Relaxed structures from a DFT study of N on O's site next to interstitial H in MgO (Fm-3m)

They can include metastable forms and reference structures, such as a clean host or a free molecule. Learned potentials proposed many of the starting structures, and made any amorphous part.

A periodic cell (HMg80NO79, charge +1, net moment 1 μB), relaxed in HSE06:
161
Lattice="4.2019 8.4039 -8.4039 8.4039 8.4039 4.2019 8.4039 -8.4039 4.2019" pbc="T T T"
O 8.406 4.202 -6.3
Mg 4.199 6.278 -6.283
O 6.296 6.307 -6.308
Mg 8.402 6.304 -6.302
Mg 6.297 8.405 -6.304
Mg 8.416 10.504 -6.296
O 8.401 2.097 -4.2
Mg 10.444 2.09 -4.19
Mg 4.207 4.201 -4.204
O 6.306 4.203 -4.203
Mg 8.399 4.207 -4.204
O 10.521 4.193 -4.204
O 4.203 6.302 -4.2
Mg 6.305 6.303 -4.202
O 8.404 6.304 -4.204
Mg 10.497 6.314 -4.205
O 6.295 8.409 -4.206
Mg 8.401 8.404 -4.203
O 10.5 8.405 -4.203
O 8.393 10.503 -4.208
Mg 10.503 10.501 -4.2
O 12.604 10.501 -4.199
O 10.496 12.595 -4.203
Mg 12.604 12.586 -4.198
O 12.599 14.656 -4.202
Mg 12.543 16.613 -4.213
H 13.226 1.52 -3.619
O 8.403 -0.003 -2.102
Mg 10.492 -0.011 -2.092
O 12.595 0.008 -2.109
O 2.116 2.113 -2.114
Mg 4.234 2.104 -2.128
O 6.31 2.101 -2.105
Mg 8.394 2.099 -2.094
O 10.499 2.098 -2.083
O 14.666 2.101 -2.133
O 4.21 4.205 -2.102
Mg 6.31 4.207 -2.105
O 8.408 4.203 -2.103
Mg 10.494 4.207 -2.103
O 12.599 4.167 -2.127
Mg 14.705 4.2 -2.107
O 6.307 6.306 -2.101
Mg 8.404 6.305 -2.103
O 10.508 6.3 -2.102
Mg 12.603 6.318 -2.098
O 14.699 6.296 -2.103
Mg 16.805 6.301 -2.101
Mg 6.304 8.404 -2.098
O 8.403 8.404 -2.103
Mg 10.504 8.405 -2.103
O 12.603 8.404 -2.098
Mg 14.705 8.404 -2.1
O 16.809 8.403 -2.097
Mg 8.404 10.505 -2.104
O 10.503 10.503 -2.103
Mg 12.608 10.502 -2.101
O 14.709 10.503 -2.1
Mg 10.503 12.6 -2.102
O 12.605 12.599 -2.097
Mg 14.707 12.601 -2.1
Mg 12.541 2.114 -1.907
Mg 2.27 2.169 -0.068
Mg 6.302 -2.101 0
O 8.404 -2.099 -0.003
Mg 10.503 -2.1 -0.001
O 2.062 0.031 0
Mg 4.216 -0.007 0.001
O 6.304 -0.002 0
Mg 8.4 -0.002 0.001
O 10.506 0 0.004
Mg 12.603 -0.02 0.025
O 4.24 2.108 -0.007
Mg 6.314 2.101 0
O 8.401 2.1 0.003
Mg 10.475 2.099 0.036
Mg 14.713 2.099 0.019
Mg 4.234 4.23 -0.003
O 6.312 4.208 -0.001
Mg 8.404 4.201 -0.001
O 10.508 4.201 0.002
Mg 12.601 4.218 0.034
O 14.694 4.194 -0.005
Mg 16.799 4.195 -0.001
Mg 6.308 6.308 0.001
O 8.407 6.31 0.006
Mg 10.504 6.305 0.002
O 12.601 6.297 -0.003
Mg 14.703 6.299 -0.001
O 16.799 6.294 -0.002
Mg 18.878 6.266 0.001
Mg 8.405 8.403 -0.013
O 10.499 8.406 0.006
Mg 12.605 8.403 0
O 14.703 8.399 0.001
Mg 16.794 8.392 0.001
O 18.903 8.385 0.004
Mg 10.519 10.507 -0.016
O 12.611 10.503 -0.004
Mg 14.711 10.503 -0.005
O 10.506 12.608 -0.004
O 12.597 2.101 0.05
Mg 6.301 -4.198 2.1
O 8.409 -4.195 2.096
Mg 10.517 -4.182 2.082
O 6.302 -2.099 2.102
Mg 8.403 -2.085 2.088
O 10.507 -2.097 2.1
Mg 12.612 -2.099 2.103
O 4.193 0.007 2.094
Mg 6.303 0.001 2.101
O 8.403 0.001 2.101
Mg 10.504 0 2.108
O 12.608 -0.003 2.109
O 6.302 2.099 2.102
Mg 8.399 2.097 2.109
O 10.501 2.099 2.112
Mg 12.603 2.099 2.121
O 14.707 2.101 2.106
O 4.197 4.195 2.096
Mg 6.304 4.195 2.101
O 8.405 4.194 2.099
Mg 10.503 4.198 2.11
O 12.603 4.206 2.111
Mg 14.705 4.202 2.106
O 16.804 4.201 2.097
O 6.307 6.301 2.105
Mg 8.402 6.27 2.087
O 10.497 6.308 2.109
Mg 12.604 6.306 2.107
O 14.702 6.301 2.101
Mg 16.802 6.3 2.101
O 18.908 6.298 2.099
O 8.4 8.43 2.139
Mg 10.505 8.41 2.104
O 12.602 8.407 2.106
Mg 14.708 8.4 2.101
N 8.417 -6.304 4.204
O 10.519 -4.189 4.19
Mg 8.415 -4.105 4.173
O 8.406 -2.086 4.201
Mg 10.518 -2.084 4.2
O 12.613 -2.096 4.205
Mg 8.403 0.006 4.202
O 10.507 0.001 4.206
Mg 12.608 0.001 4.206
O 14.715 0.004 4.21
Mg 10.505 2.098 4.207
O 12.611 2.1 4.209
Mg 14.702 2.103 4.197
O 16.812 2.103 4.189
O 10.507 4.197 4.206
Mg 12.607 4.201 4.207
O 14.708 4.202 4.205
Mg 16.808 4.216 4.187
Mg 10.514 6.284 4.205
O 12.599 6.309 4.205
Mg 16.821 2.131 6.209
Mg 14.697 0.002 6.302
Mg 12.601 2.101 6.3
O 14.724 2.103 6.315

A periodic cell (HMg80NO79), relaxed in HSE06:
161
Lattice="4.2019 8.4039 -8.4039 8.4039 8.4039 4.2019 8.4039 -8.4039 4.2019" pbc="T T T"
Mg 4.199 6.301 -6.299
O 6.299 6.306 -6.307
Mg 8.402 6.305 -6.302
Mg 6.291 8.416 -6.314
Mg 8.405 10.506 -6.298
O 8.405 2.098 -4.2
Mg 10.501 2.089 -4.19
O 2.104 4.204 -4.206
Mg 4.205 4.204 -4.206
O 6.305 4.204 -4.206
Mg 8.406 4.203 -4.204
O 10.5 4.208 -4.198
Mg 12.618 4.206 -4.189
O 4.202 6.304 -4.204
Mg 6.303 6.307 -4.207
O 8.401 6.307 -4.204
Mg 10.505 6.302 -4.202
O 12.609 6.303 -4.199
O 6.298 8.409 -4.205
Mg 8.401 8.405 -4.204
O 10.504 8.404 -4.202
Mg 12.605 8.402 -4.201
O 8.402 10.504 -4.2
Mg 10.503 10.503 -4.199
O 12.604 10.504 -4.2
O 10.5 12.6 -4.201
Mg 12.604 12.6 -4.201
H 13.188 1.521 -3.619
Mg 6.305 -0.002 -2.1
O 8.401 -0.003 -2.098
Mg 10.501 -0.001 -2.1
O 12.596 0.003 -2.103
O 2.135 2.106 -2.126
Mg 4.223 2.103 -2.122
O 6.308 2.102 -2.104
Mg 8.399 2.101 -2.097
O 10.478 2.106 -2.068
O 14.703 2.11 -2.103
O 4.211 4.207 -2.107
Mg 6.307 4.206 -2.106
O 8.4 4.205 -2.102
Mg 10.494 4.213 -2.099
O 12.6 4.228 -2.067
Mg 14.706 4.204 -2.1
O 6.303 6.307 -2.105
Mg 8.401 6.306 -2.105
O 10.502 6.308 -2.1
Mg 12.605 6.308 -2.096
O 14.707 6.305 -2.099
O 8.402 8.405 -2.103
Mg 10.504 8.404 -2.102
O 12.606 8.404 -2.101
Mg 14.707 8.404 -2.102
Mg 8.404 10.504 -2.098
O 10.506 10.504 -2.101
Mg 12.608 10.504 -2.102
O 14.709 10.505 -2.103
Mg 10.504 12.604 -2.099
O 12.606 12.605 -2.102
Mg 14.708 12.607 -2.102
Mg 12.543 2.163 -1.997
Mg 2.205 2.163 -0.062
Mg 6.304 -2.103 0.004
O 8.403 -2.101 0.001
Mg 10.503 -2.1 -0.001
O 2.098 0.003 -0.008
Mg 4.205 -0.003 0
O 6.302 -0.001 0.001
Mg 8.401 -0.003 0.002
O 10.502 0.001 0.004
Mg 12.602 -0.003 0.002
O 4.224 2.109 -0.007
Mg 6.306 2.101 0.001
O 8.395 2.101 0.008
Mg 10.483 2.103 0.021
O 12.597 2.109 0.023
Mg 14.709 2.103 0.004
Mg 4.221 4.223 -0.003
O 6.306 4.205 -0.002
Mg 8.401 4.201 -0.002
O 10.5 4.206 0.008
Mg 12.603 4.223 0.021
O 14.705 4.201 0.006
Mg 16.802 4.198 0.002
Mg 6.304 6.307 -0.004
O 8.402 6.298 -0.008
Mg 10.504 6.306 0.001
O 12.605 6.311 0.009
Mg 14.706 6.302 0.002
O 16.799 6.294 0.001
Mg 18.887 6.283 -0.001
Mg 8.404 8.4 -0.005
O 10.507 8.403 -0.002
Mg 12.607 8.404 0
O 14.708 8.403 0
Mg 16.803 8.397 0
O 18.882 8.371 -0.004
Mg 10.511 10.505 -0.005
O 12.615 10.505 -0.008
Mg 14.713 10.505 -0.005
O 4.202 -4.201 2.101
Mg 6.308 -4.206 2.107
O 8.408 -4.197 2.097
Mg 10.508 -4.191 2.09
O 6.302 -2.1 2.102
Mg 8.403 -2.103 2.103
O 10.507 -2.097 2.098
Mg 12.608 -2.097 2.098
O 4.199 0.004 2.098
Mg 6.302 -0.001 2.102
O 8.402 -0.001 2.103
Mg 10.503 -0.001 2.102
O 12.604 0.002 2.1
Mg 14.705 0.003 2.1
O 6.3 2.1 2.104
Mg 8.398 2.099 2.106
O 10.5 2.101 2.107
Mg 12.604 2.102 2.108
O 14.707 2.102 2.103
O 4.203 4.201 2.102
Mg 6.3 4.199 2.101
O 8.401 4.198 2.101
Mg 10.503 4.203 2.106
O 12.605 4.205 2.108
Mg 14.708 4.202 2.106
O 16.807 4.2 2.104
O 6.298 6.296 2.098
Mg 8.401 6.284 2.082
O 10.504 6.301 2.103
Mg 12.606 6.307 2.106
O 14.706 6.302 2.104
Mg 16.805 6.301 2.104
O 18.906 6.299 2.101
O 8.399 8.371 2.076
Mg 10.506 8.404 2.1
O 12.61 8.405 2.102
Mg 8.341 8.301 4.141
N 8.403 -6.303 4.202
O 10.538 -4.176 4.197
Mg 10.51 -2.096 4.201
O 12.612 -2.093 4.2
O 10.504 0 4.201
Mg 12.605 0.002 4.2
O 14.705 0 4.197
Mg 10.505 2.101 4.204
O 12.605 2.101 4.202
Mg 14.708 2.101 4.205
O 16.812 2.098 4.203
O 10.504 4.202 4.203
Mg 12.608 4.202 4.206
O 14.707 4.201 4.204
Mg 16.808 4.201 4.206
O 8.396 6.281 4.196
Mg 10.508 6.301 4.202
O 12.606 6.303 4.204
Mg 12.603 -2.102 6.302
O 12.602 -0.002 6.3
Mg 14.696 -0.002 6.293
Mg 12.609 2.101 6.303
O 14.702 2.097 6.299
Mg 16.82 2.089 6.3

A periodic cell (HMg80NO79, charge -2), relaxed in HSE06:
161
Lattice="4.2019 8.4039 -8.4039 8.4039 8.4039 4.2019 8.4039 -8.4039 4.2019" pbc="T T T"
Mg 4.238 6.279 -6.371
Mg 8.423 6.324 -6.285
Mg 6.322 8.424 -6.288
O 6.457 6.457 -6.137
O 8.389 2.117 -4.203
Mg 10.488 2.111 -4.205
O 12.598 2.117 -4.2
Mg 4.189 4.19 -4.194
O 6.299 4.207 -4.201
Mg 8.391 4.213 -4.209
O 10.506 4.205 -4.196
Mg 12.602 4.201 -4.199
O 4.197 6.302 -4.205
Mg 6.318 6.32 -4.184
O 8.446 6.308 -4.159
Mg 10.511 6.306 -4.187
O 6.309 8.444 -4.165
Mg 8.41 8.409 -4.198
O 10.515 8.406 -4.197
Mg 12.606 8.409 -4.2
O 8.409 10.513 -4.202
Mg 10.517 10.517 -4.197
O 12.605 10.494 -4.2
O 10.491 12.607 -4.202
H 13.686 13.689 -3.205
Mg 14.681 12.647 -2.166
Mg 6.298 0.002 -2.099
O 8.396 0.004 -2.1
Mg 10.508 -0.007 -2.115
O 12.602 0.009 -2.102
O 2.098 2.106 -2.093
Mg 4.199 2.09 -2.096
O 6.309 2.109 -2.099
Mg 8.401 2.106 -2.102
O 10.501 2.099 -2.107
Mg 12.605 2.098 -2.102
O 14.712 2.116 -2.095
O 4.197 4.202 -2.099
Mg 6.305 4.202 -2.105
O 8.402 4.2 -2.102
Mg 10.504 4.204 -2.094
O 12.613 4.201 -2.107
Mg 14.709 4.202 -2.101
O 6.296 6.302 -2.105
Mg 8.414 6.303 -2.09
O 10.517 6.302 -2.09
Mg 12.606 6.305 -2.092
O 14.713 6.303 -2.113
O 8.402 8.403 -2.1
Mg 10.502 8.401 -2.092
O 12.611 8.401 -2.103
Mg 14.704 8.408 -2.099
Mg 8.404 10.5 -2.1
O 10.472 10.48 -2.103
Mg 12.592 10.492 -2.088
O 14.705 10.493 -2.098
Mg 10.488 12.594 -2.092
O 12.465 12.471 -1.968
O 10.468 -4.203 0.033
Mg 6.298 -2.097 0
O 8.398 -2.098 0.003
Mg 10.511 -2.108 -0.017
O 2.102 0.041 0.037
Mg 4.196 -0.007 0.005
O 6.314 0.007 0.004
Mg 8.404 0.003 -0.003
O 10.502 -0.011 -0.014
Mg 12.613 -0.009 -0.016
Mg 2.101 2.096 0
O 4.207 2.112 0.002
Mg 6.307 2.105 0.002
O 8.401 2.096 -0.007
Mg 10.508 2.096 -0.006
O 12.613 2.095 -0.013
Mg 14.71 2.107 0.006
Mg 4.205 4.201 -0.003
O 6.298 4.199 -0.009
Mg 8.413 4.208 0.012
O 10.51 4.166 -0.035
Mg 12.608 4.206 0.002
O 14.724 4.203 -0.013
Mg 16.812 4.203 -0.003
Mg 6.303 6.302 -0.005
O 8.371 6.302 -0.033
O 12.645 6.304 -0.032
Mg 14.704 6.305 0.003
O 16.793 6.308 -0.005
Mg 18.864 6.326 -0.023
Mg 8.41 8.402 0.004
O 10.505 8.432 -0.028
Mg 12.599 8.396 0.017
O 14.711 8.407 -0.002
Mg 16.793 8.422 -0.004
O 18.848 8.457 -0.003
Mg 10.503 10.499 0.005
O 12.604 10.478 0.031
Mg 14.696 10.519 -0.01
Mg 10.506 6.301 0.06
O 4.209 -4.199 2.106
Mg 6.294 -4.198 2.103
O 8.396 -4.197 2.111
Mg 10.498 -4.206 2.103
O 6.318 -2.096 2.115
Mg 8.402 -2.099 2.1
O 10.5 -2.102 2.098
Mg 12.604 -2.103 2.088
O 4.247 0.044 2.112
Mg 6.311 0.013 2.104
O 8.405 -0.004 2.101
Mg 10.508 -0.006 2.083
O 12.606 -0.011 2.092
Mg 14.71 0.006 2.103
Mg 4.215 2.108 2.102
O 6.308 2.106 2.101
Mg 8.417 2.113 2.107
O 10.51 2.051 2.058
Mg 12.607 2.1 2.095
O 14.722 2.1 2.101
O 4.2 4.204 2.095
Mg 6.315 4.215 2.106
O 8.373 4.172 2.101
Mg 10.527 4.235 2.099
O 12.678 4.167 2.065
Mg 14.713 4.204 2.094
O 16.802 4.206 2.101
O 6.251 6.307 2.058
Mg 8.437 6.324 2.1
N 10.503 6.299 2.109
Mg 12.556 6.297 2.111
O 14.714 6.307 2.102
Mg 16.804 6.308 2.102
O 18.887 6.303 2.103
Mg 10.498 8.353 2.111
O 12.641 8.431 2.113
O 8.366 8.475 2.068
O 10.674 3.989 4.082
O 8.186 6.473 4.083
O 10.504 -4.2 4.2
O 8.408 -2.101 4.205
Mg 10.504 -2.101 4.197
O 12.595 -2.104 4.185
O 10.506 -0.014 4.195
Mg 12.617 -0.008 4.195
O 14.707 -0.005 4.19
O 12.654 2.048 4.197
Mg 10.526 2.061 4.179
Mg 14.712 2.093 4.201
O 16.8 2.113 4.196
Mg 8.444 4.245 4.216
Mg 12.628 4.184 4.177
O 14.719 4.202 4.205
Mg 16.801 4.203 4.206
Mg 10.499 6.296 4.167
O 12.648 6.305 4.24
Mg 12.599 -2.098 6.289
O 12.594 0.001 6.297
Mg 14.703 0.003 6.3
Mg 12.594 2.112 6.291
O 14.696 2.118 6.302
Mg 16.804 2.106 6.297
Mg 16.786 0.023 8.38

A periodic cell (HMg80NO79, charge +1, net moment 1 μB), relaxed in DD-r2SCAN (33.3% exact exchange):
161
Lattice="4.1658 8.3316 -8.3316 8.3316 8.3316 4.1658 8.3316 -8.3316 4.1658" pbc="T T T"
O 6.242 6.253 -6.254
O 8.333 4.167 -6.246
Mg 4.163 6.224 -6.23
Mg 8.33 6.251 -6.249
Mg 6.244 8.332 -6.249
Mg 8.343 10.415 -6.242
O 8.326 2.081 -4.164
Mg 10.346 2.074 -4.156
Mg 4.17 4.166 -4.168
O 6.25 4.169 -4.168
Mg 8.326 4.173 -4.169
O 10.43 4.158 -4.168
O 4.166 6.249 -4.165
Mg 6.25 6.25 -4.166
O 8.331 6.251 -4.169
Mg 10.405 6.262 -4.169
O 6.241 8.338 -4.17
Mg 8.328 8.332 -4.167
O 10.409 8.334 -4.168
O 8.321 10.414 -4.173
Mg 10.412 10.412 -4.165
O 12.495 10.412 -4.164
O 10.406 12.488 -4.168
Mg 12.495 12.478 -4.163
O 12.49 14.53 -4.166
Mg 12.436 16.467 -4.177
H 13.112 1.506 -3.589
O 8.33 -0.001 -2.085
Mg 10.401 -0.009 -2.075
O 12.487 0.009 -2.092
O 2.096 2.096 -2.095
Mg 4.196 2.087 -2.111
O 6.255 2.084 -2.087
Mg 8.321 2.082 -2.076
O 10.41 2.081 -2.067
O 14.539 2.084 -2.116
O 12.491 4.131 -2.111
O 4.172 4.169 -2.085
Mg 6.255 4.171 -2.087
O 8.335 4.168 -2.086
Mg 10.405 4.172 -2.086
Mg 14.577 4.165 -2.09
O 10.417 6.247 -2.085
O 14.572 6.243 -2.086
Mg 16.66 6.248 -2.083
O 6.252 6.253 -2.083
Mg 8.331 6.252 -2.085
Mg 12.494 6.263 -2.08
Mg 6.249 8.333 -2.08
O 8.33 8.332 -2.086
Mg 10.413 8.334 -2.086
O 12.494 8.332 -2.081
Mg 14.578 8.333 -2.082
O 16.664 8.332 -2.079
Mg 8.331 10.416 -2.087
O 10.413 10.414 -2.086
Mg 12.499 10.413 -2.084
O 14.582 10.414 -2.082
Mg 10.412 12.493 -2.085
O 12.496 12.492 -2.08
Mg 14.58 12.494 -2.083
Mg 12.435 2.096 -1.888
Mg 2.253 2.149 -0.066
Mg 6.247 -2.082 -0.001
O 8.331 -2.08 -0.004
Mg 10.412 -2.081 -0.002
O 2.044 0.032 0
Mg 4.178 -0.006 0
O 6.249 -0.001 -0.001
Mg 8.328 -0.001 0
O 10.415 0.002 0.002
Mg 12.494 -0.018 0.024
O 4.204 2.091 -0.007
Mg 6.26 2.084 0
O 8.328 2.083 0.002
Mg 10.384 2.082 0.034
Mg 14.586 2.082 0.018
Mg 4.196 4.194 -0.004
O 6.257 4.173 -0.001
Mg 8.332 4.166 -0.002
O 10.417 4.166 0.001
Mg 12.492 4.183 0.03
O 14.567 4.159 -0.006
Mg 16.654 4.161 -0.002
O 12.492 6.245 -0.003
Mg 14.576 6.247 -0.001
O 16.654 6.242 -0.003
Mg 18.715 6.214 0
Mg 6.253 6.255 0
O 8.334 6.256 0.005
Mg 10.413 6.252 0.001
Mg 8.332 8.331 -0.012
O 10.408 8.335 0.005
Mg 12.496 8.332 -0.001
O 14.576 8.328 0
Mg 16.649 8.321 0
O 18.742 8.316 0.003
Mg 10.429 10.418 -0.017
O 12.502 10.414 -0.004
Mg 14.583 10.414 -0.006
O 10.415 12.5 -0.005
O 12.488 2.084 0.05
Mg 6.246 -4.161 2.081
O 8.336 -4.158 2.077
Mg 10.425 -4.145 2.064
O 6.248 -2.08 2.083
Mg 8.331 -2.064 2.068
O 10.416 -2.078 2.081
Mg 12.502 -2.08 2.084
O 4.156 0.008 2.076
Mg 6.248 0.003 2.082
O 8.331 0.003 2.081
Mg 10.413 0.002 2.089
O 12.499 -0.002 2.091
O 6.248 2.082 2.084
Mg 8.326 2.081 2.09
O 10.41 2.083 2.093
Mg 12.494 2.083 2.102
O 14.58 2.084 2.087
O 4.16 4.161 2.077
Mg 6.249 4.16 2.082
O 8.332 4.16 2.08
Mg 10.412 4.164 2.091
O 12.494 4.171 2.092
Mg 14.577 4.167 2.086
O 16.659 4.167 2.078
O 6.252 6.248 2.086
Mg 8.33 6.22 2.067
O 14.575 6.248 2.082
Mg 16.657 6.247 2.082
O 18.746 6.246 2.08
O 10.406 6.255 2.09
Mg 12.495 6.253 2.087
Mg 10.413 8.338 2.085
O 12.492 8.336 2.088
Mg 14.581 8.329 2.082
O 8.327 8.36 2.12
Mg 8.341 -4.061 4.136
Mg 16.663 4.181 4.149
N 8.344 -6.249 4.168
O 10.426 -4.153 4.153
O 8.333 -2.064 4.163
Mg 10.427 -2.065 4.163
O 12.504 -2.077 4.168
Mg 8.33 0.008 4.166
O 10.416 0.002 4.169
Mg 12.499 0.002 4.169
O 14.588 0.005 4.173
Mg 10.414 2.081 4.17
O 12.501 2.083 4.172
Mg 14.575 2.086 4.159
O 16.667 2.087 4.15
O 10.416 4.162 4.169
Mg 12.498 4.166 4.17
O 14.581 4.167 4.168
Mg 10.423 6.231 4.168
O 12.491 6.256 4.168
Mg 16.675 2.114 6.148
Mg 14.571 0.003 6.247
Mg 12.492 2.084 6.245
O 14.598 2.086 6.261

A periodic cell (HMg80NO79), relaxed in DD-r2SCAN (33.3% exact exchange):
161
Lattice="4.1658 8.3316 -8.3316 8.3316 8.3316 4.1658 8.3316 -8.3316 4.1658" pbc="T T T"
O 6.245 6.251 -6.252
Mg 6.238 8.342 -6.258
Mg 4.163 6.246 -6.245
Mg 8.33 6.25 -6.248
Mg 8.332 10.416 -6.244
O 8.332 2.08 -4.164
Mg 10.408 2.071 -4.154
O 2.086 4.168 -4.169
Mg 4.169 4.167 -4.169
O 6.251 4.167 -4.169
Mg 8.333 4.166 -4.168
O 10.409 4.172 -4.162
Mg 12.509 4.172 -4.154
O 4.165 6.25 -4.167
Mg 10.414 6.248 -4.166
O 12.5 6.249 -4.163
Mg 6.248 6.252 -4.17
O 8.329 6.252 -4.168
O 6.244 8.336 -4.168
Mg 8.328 8.332 -4.168
O 10.413 8.331 -4.166
Mg 12.497 8.33 -4.165
O 8.33 10.414 -4.164
Mg 10.412 10.412 -4.163
O 12.496 10.413 -4.164
O 10.41 12.492 -4.164
Mg 12.495 12.491 -4.165
H 13.073 1.507 -3.589
Mg 6.25 -0.002 -2.082
O 8.328 -0.003 -2.08
Mg 10.41 -0.001 -2.082
O 12.488 0.002 -2.084
O 2.116 2.088 -2.108
Mg 4.186 2.085 -2.103
O 6.253 2.083 -2.086
Mg 8.327 2.082 -2.079
O 10.388 2.087 -2.05
O 14.577 2.091 -2.084
O 4.174 4.17 -2.088
Mg 6.252 4.17 -2.088
O 8.328 4.168 -2.084
Mg 10.404 4.176 -2.081
O 12.492 4.191 -2.05
Mg 14.58 4.168 -2.082
O 6.248 6.252 -2.087
Mg 8.329 6.251 -2.086
O 10.411 6.253 -2.082
Mg 12.497 6.254 -2.077
O 14.581 6.251 -2.081
O 8.33 8.332 -2.085
Mg 10.414 8.332 -2.084
O 12.498 8.332 -2.083
Mg 14.581 8.331 -2.083
Mg 8.331 10.414 -2.08
O 10.415 10.413 -2.083
Mg 12.499 10.414 -2.084
O 14.582 10.414 -2.084
Mg 10.413 12.495 -2.081
O 12.497 12.497 -2.084
Mg 14.581 12.498 -2.084
Mg 12.437 2.142 -1.981
Mg 2.183 2.142 -0.059
Mg 6.249 -2.085 0.003
O 8.331 -2.083 0
Mg 10.412 -2.082 -0.001
O 2.081 0.002 -0.007
Mg 4.168 -0.004 0
O 6.248 -0.001 0.001
Mg 8.329 -0.003 0.002
O 10.412 0 0.004
Mg 12.494 -0.003 0.003
O 4.187 2.09 -0.006
Mg 6.252 2.083 0.001
O 8.323 2.082 0.008
Mg 10.393 2.084 0.02
O 12.489 2.09 0.023
Mg 14.582 2.084 0.004
Mg 4.184 4.186 -0.002
O 6.251 4.168 -0.002
Mg 8.329 4.165 -0.002
O 10.41 4.169 0.008
Mg 12.494 4.185 0.021
O 14.578 4.165 0.006
Mg 16.658 4.162 0.002
O 8.33 6.243 -0.008
Mg 14.579 6.248 0.002
O 16.654 6.24 0.001
Mg 18.725 6.229 -0.001
Mg 6.25 6.252 -0.004
Mg 10.413 6.251 0.001
O 12.497 6.256 0.009
Mg 8.331 8.327 -0.005
O 10.416 8.331 -0.002
Mg 12.499 8.332 0
O 14.581 8.331 0
Mg 16.658 8.325 0
O 18.72 8.299 -0.004
Mg 10.421 10.415 -0.005
O 12.506 10.415 -0.008
Mg 14.586 10.414 -0.005
O 4.165 -4.165 2.083
Mg 6.254 -4.17 2.089
O 8.335 -4.161 2.078
Mg 10.417 -4.156 2.073
O 6.248 -2.082 2.084
Mg 8.331 -2.085 2.084
O 10.416 -2.079 2.08
Mg 12.499 -2.08 2.08
O 4.163 0.004 2.08
Mg 6.247 -0.001 2.084
O 8.33 -0.001 2.085
Mg 10.413 -0.001 2.085
O 12.496 0.002 2.082
Mg 14.578 0.002 2.082
O 6.246 2.082 2.086
Mg 8.326 2.081 2.088
O 10.41 2.083 2.089
Mg 12.496 2.084 2.09
O 14.58 2.084 2.085
O 4.167 4.165 2.084
Mg 6.246 4.162 2.083
O 8.329 4.161 2.083
Mg 10.413 4.166 2.088
O 12.496 4.169 2.09
Mg 14.581 4.166 2.088
O 16.662 4.164 2.085
O 6.244 6.241 2.08
Mg 8.329 6.23 2.064
O 10.414 6.246 2.084
O 14.579 6.248 2.086
Mg 16.66 6.246 2.086
O 18.744 6.245 2.083
Mg 12.498 6.252 2.088
O 8.327 8.3 2.058
Mg 10.415 8.332 2.081
O 12.501 8.333 2.084
Mg 8.272 8.231 4.108
N 8.332 -6.249 4.167
O 10.446 -4.141 4.161
Mg 10.419 -2.078 4.165
O 12.504 -2.075 4.164
O 10.414 0 4.166
Mg 12.497 0.002 4.164
O 14.578 0 4.161
Mg 10.414 2.082 4.168
O 12.496 2.083 4.166
Mg 14.581 2.083 4.169
O 16.667 2.08 4.166
O 10.414 4.165 4.167
Mg 12.499 4.165 4.17
O 14.581 4.165 4.168
Mg 16.664 4.165 4.169
O 8.323 6.227 4.16
Mg 10.418 6.246 4.166
O 12.498 6.249 4.168
Mg 12.495 -2.084 6.248
O 12.493 -0.002 6.246
Mg 14.57 -0.002 6.239
Mg 12.5 2.083 6.249
O 14.575 2.079 6.244
Mg 16.675 2.071 6.243
